Relaxed surfaces of NF3 (Pnma)

Miller indices refer to the conventional cell with roughly a = 6.5 Å, b = 7.2 Å, c = 4.5 Å. A slab's termination, or an adsorbate's site, needn't be the most stable one. Unless it was free, the lattice is the bulk crystal's, which may come from another functional.

A (430) slab (96 F and 32 N atoms), relaxed in r2SCAN+rVV10:
128
Lattice="4.5684 0 0 0 34.6127 0 0 0 23.4597" pbc="T T F"
F 2.69 12.971 6.483
N 2.247 16.023 6.45
F 4.162 30.278 6.483
N 0.037 33.329 6.45
F 0.252 0.07 6.616
F 3.618 15.938 6.614
F 2.032 17.376 6.616
F 3.235 33.244 6.614
F 0.988 12.334 7.619
F 1.296 29.641 7.619
N 0.081 8.117 7.725
F 2.825 11.238 7.73
F 1.794 15.518 7.653
N 2.203 25.424 7.725
F 4.028 28.544 7.73
F 0.49 32.824 7.653
F 4.107 5.148 7.834
F 0.481 9.436 7.753
N 2.35 12.535 7.75
F 2.746 22.454 7.834
F 1.803 26.743 7.753
N 4.503 29.841 7.75
F 3.291 8.234 7.967
F 3.562 25.541 7.967
F 1.29 4.518 8.897
F 0.539 7.661 8.946
F 0.994 21.824 8.897
F 1.745 24.968 8.946
N 2.235 0.314 9.07
F 1.808 1.624 9.06
F 4.04 3.396 9.06
N 4.5 4.699 9.081
N 0.049 17.62 9.07
F 0.476 18.931 9.06
F 2.812 20.703 9.06
N 2.353 22.005 9.081
F 4.085 14.693 9.217
F 2.768 32 9.217
F 3.579 0.46 9.371
F 3.273 17.766 9.371
F 1.296 14.059 10.229
F 0.989 31.366 10.229
F 0.553 17.172 10.278
F 1.731 34.478 10.278
N 2.204 9.86 10.372
F 1.799 11.179 10.448
F 4.071 12.893 10.372
N 4.503 14.204 10.439
N 0.08 27.167 10.372
F 0.485 28.485 10.448
F 2.782 30.2 10.372
N 2.349 31.51 10.439
F 2.802 6.883 10.531
F 4.05 24.19 10.531
F 3.567 9.975 10.586
F 3.285 27.282 10.586
F 1.009 6.267 11.53
F 1.275 23.573 11.53
F 1.773 9.369 11.589
F 0.512 26.675 11.589
N 0.086 2.057 11.712
F 2.783 5.074 11.673
N 2.37 6.39 11.748
N 2.198 19.364 11.712
F 4.069 22.38 11.673
N 4.482 23.696 11.748
F 0.499 3.373 11.787
F 1.785 20.68 11.787
F 3.293 2.18 11.93
F 2.796 16.384 11.871
F 3.56 19.486 11.93
F 4.057 33.691 11.871
F 0.518 1.564 12.928
F 1.001 15.778 12.874
F 1.766 18.87 12.928
F 1.283 33.084 12.874
N 0.065 11.549 13.02
F 2.769 14.574 13.011
N 2.219 28.856 13.02
F 4.083 31.881 13.011
F 0.498 12.86 13.088
N 2.364 15.893 13.088
F 1.787 30.166 13.088
N 4.488 33.199 13.088
F 4.015 8.581 13.182
F 3.273 11.694 13.231
F 2.838 25.888 13.182
F 3.58 29 13.231
F 1.295 7.987 14.089
F 0.989 25.294 14.089
F 0.484 11.06 14.243
F 1.8 28.366 14.243
N 2.215 3.748 14.378
F 1.756 5.051 14.4
F 4.092 6.823 14.4
N 4.519 8.133 14.389
N 0.069 21.054 14.378
F 0.528 22.357 14.4
F 2.76 24.129 14.4
N 2.333 25.44 14.389
F 2.823 0.786 14.513
F 4.029 18.092 14.513
F 3.574 3.929 14.563
F 3.279 21.235 14.563
F 1.007 0.212 15.493
F 1.277 17.519 15.493
F 1.823 3.299 15.626
F 0.461 20.605 15.626
N 2.365 0.329 15.734
N 2.218 13.219 15.709
F 1.743 14.516 15.73
F 4.087 16.317 15.707
N 4.487 17.636 15.734
N 0.066 30.525 15.709
F 0.541 31.822 15.73
F 2.765 33.623 15.707
F 2.774 10.235 15.806
F 3.581 13.419 15.841
F 4.078 27.542 15.806
F 3.272 30.725 15.841
F 2.536 8.377 16.843
F 0.95 9.816 16.846
F 4.316 25.684 16.843
F 1.334 27.122 16.846
N 2.321 9.731 17.01
F 1.878 12.782 16.977
N 4.531 27.037 17.01
F 0.406 30.088 16.977

A (110) slab (36 F and 12 N atoms), relaxed in r2SCAN+rVV10:
48
Lattice="4.5684 0 0 0 9.5881 0 0 0 26.8065" pbc="T T F"
F 0.275 0.265 6.529
N 0.059 8.49 6.556
F 3.256 8.429 6.728
F 4.19 5.473 7.008
F 0.51 8.162 7.82
F 1.326 5.007 8.221
N 4.531 5.213 8.323
F 4.065 3.921 8.476
F 1.83 2.156 8.738
N 2.256 0.858 8.92
F 3.6 1.041 9.197
F 2.787 7.558 9.482
F 1.752 0.572 10.175
F 1.004 7.067 10.565
N 2.364 7.239 10.758
F 2.796 5.932 10.872
F 0.494 4.25 11.199
N 0.088 2.934 11.304
F 3.291 3.077 11.488
F 4.078 0.003 11.851
F 0.508 2.616 12.581
F 1.299 9.116 12.93
N 4.506 9.276 13.126
F 4.087 7.965 13.241
F 1.803 6.265 13.566
N 2.222 4.954 13.68
F 3.583 5.114 13.876
F 2.792 2.026 14.225
F 1.794 4.639 14.955
F 1.007 1.565 15.318
N 2.372 1.708 15.503
F 2.778 0.392 15.607
F 0.512 8.298 15.935
N 0.08 6.991 16.049
F 3.288 7.163 16.242
F 4.037 4.07 16.631
F 0.503 6.672 17.325
F 1.316 3.601 17.61
N 4.54 3.784 17.887
F 4.114 2.486 18.069
F 1.78 0.721 18.331
N 2.247 9.017 18.483
F 3.61 9.224 18.585
F 2.794 6.068 18.987
F 1.906 8.757 19.798
F 0.972 5.801 20.078
F 2.559 4.377 20.278
N 2.343 5.74 20.25
